Relaxed structures: Fm-3m ZrB12(100) on Fm-3m SrO(100)

1 cell of ZrB12(100) on 2 of SrO(100), with [01-1] along [001]; the film is strained by −1.4% and −1.4% in the plane and +0.8% along its normal. The learned potential PET-MAD placed the film on the substrate, for up to three pairs of terminations. DFT then relaxed up to 6 Å on each side of the interface, with the rest of the substrate held and the rest of the film rigid, and the same atoms of each slab alone.

The strained slab of Fm-3m ZrB12(100) alone (36 B and 3 Zr atoms), relaxed in r2SCAN+rVV10:
39
Lattice="3.6408 3.6408 0 -3.6408 3.6408 0 0 0 23.04" pbc="T T F"
B -0.003 4.597 6.564
B -1.386 5.425 6.59
B 1.379 5.425 6.593
B -0.004 6.264 6.595
B -0.924 1.793 7.466
B 0.918 1.793 7.464
B -0.003 0.349 7.623
B -0.002 3.236 7.609
B -1.229 3.018 8.86
B 1.225 3.014 8.861
B -2.404 4.223 8.86
B 2.399 4.22 8.862
Zr -0.002 5.449 9.137
B -1.279 1.8 10.116
B 1.273 1.797 10.119
B -0.003 0.585 10.165
B -0.002 2.999 10.18
B -0.001 4.199 11.357
B -1.24 5.436 11.359
B 1.235 5.44 11.355
B -0.004 6.68 11.359
Zr 0.006 1.803 12.608
B -2.43 3.021 12.634
B 2.427 3.031 12.63
B -1.264 4.213 12.609
B 1.261 4.227 12.61
B -0.004 4.172 13.817
B -1.254 5.42 13.888
B 1.245 5.418 13.909
B -0.005 6.66 13.924
B -0.001 2.967 14.982
B -1.282 1.782 15.211
B 1.258 1.764 15.177
B 0.003 0.426 15.274
Zr -0.019 5.385 16.023
B 2.168 4.037 16.186
B -2.213 4.117 16.273
B -0.915 3.061 16.447
B 0.893 2.995 16.466

The interface (36 B, 14 O, 14 Sr and 3 Zr atoms), relaxed in r2SCAN+rVV10:
67
Lattice="3.6408 3.6408 0 -3.6408 3.6408 0 0 0 43.2" pbc="T T F"
Sr 0 0 7.608
Sr 0 3.641 7.608
O -1.822 5.457 7.679
O 1.819 5.457 7.679
O -0.001 0.001 10.159
Sr -1.82 1.822 10.158
Sr 1.821 1.822 10.158
O -0.001 3.642 10.159
Sr 0 0 12.74
O -1.82 1.82 12.74
O 1.82 1.82 12.74
Sr 0 3.641 12.74
O 0 0 15.314
Sr -1.82 1.82 15.314
Sr 1.82 1.82 15.314
O 0 3.641 15.314
Sr 0 0 17.888
O -1.82 1.82 17.888
O 1.82 1.82 17.888
Sr 0 3.641 17.888
Sr -1.812 1.819 20.411
O 0.004 3.65 20.476
Sr -1.819 5.461 20.456
O 0.005 7.271 20.475
O 1.773 1.823 22.775
Sr -3.628 3.633 23.152
Sr 0.012 3.645 23.153
O -1.75 1.814 23.737
Zr -1.801 1.823 25.939
B -0.568 4.547 25.864
B -0.548 6.374 25.87
B -3.103 4.009 26.042
B 0.513 3.273 26.06
B 0.499 1.818 26.983
B 1.833 3.125 27.068
B -1.812 4.16 27.085
B -0.672 5.461 27.32
B -0.544 1.819 28.316
B 1.843 4.244 28.346
B -1.798 3.037 28.356
B 0.563 5.46 28.452
B -0.545 0.622 29.62
B -0.539 3.012 29.621
B 0.656 4.186 29.649
B -2.992 3.089 29.651
Zr -1.774 5.458 29.795
B -0.532 1.818 30.915
B -1.772 3.056 30.912
B 1.871 4.221 30.915
B 0.628 5.458 30.91
B 0.615 1.816 32.136
B 1.871 3.034 32.116
B -1.771 4.237 32.118
B -0.514 5.456 32.136
Zr -1.77 1.815 33.17
B 0.63 3.023 33.404
B -3.014 4.25 33.404
B -0.527 4.251 33.404
B -0.53 6.667 33.404
B 1.868 3.261 34.631
B -1.772 4.011 34.627
B 0.958 1.816 34.815
B -0.858 5.458 34.813
B -1.768 2.646 35.627
B 1.867 4.628 35.635
B -0.373 1.809 35.694
B 0.474 5.458 35.697

The strained slab of Fm-3m ZrB12(100) alone (36 B and 3 Zr atoms), relaxed in r2SCAN+rVV10:
39
Lattice="3.6408 3.6408 0 -3.6408 3.6408 0 0 0 23.04" pbc="T T F"
B -2.662 4.244 6.556
B -0.822 4.244 6.557
B 0.461 3.168 6.78
B -0.304 6.809 6.781
Zr -1.742 1.903 6.977
B 1.899 3.196 7.736
B 0.631 1.849 7.818
B -0.474 5.49 7.819
B -1.742 4.32 8.027
B -0.499 1.834 9.106
B 1.899 4.219 9.094
B 0.656 5.474 9.107
B -1.742 3.098 9.177
B -0.532 0.591 10.384
B -3.001 3.034 10.406
B -0.483 3.031 10.406
B 0.69 4.229 10.383
Zr -1.742 5.446 10.505
B -0.503 1.817 11.683
B -1.743 3.054 11.68
B 1.9 4.219 11.683
B 0.657 5.457 11.679
B 0.644 1.815 12.904
B 1.9 3.033 12.884
B -1.742 4.236 12.887
B -0.485 5.455 12.904
Zr -1.742 1.814 13.938
B 0.659 3.022 14.172
B -2.986 4.249 14.173
B -0.498 4.25 14.172
B -0.501 6.665 14.172
B 1.897 3.26 15.399
B -1.743 4.01 15.395
B 0.987 1.814 15.583
B -0.829 5.457 15.581
B -1.739 2.644 16.395
B 1.896 4.627 16.403
B -0.344 1.808 16.462
B 0.503 5.457 16.465
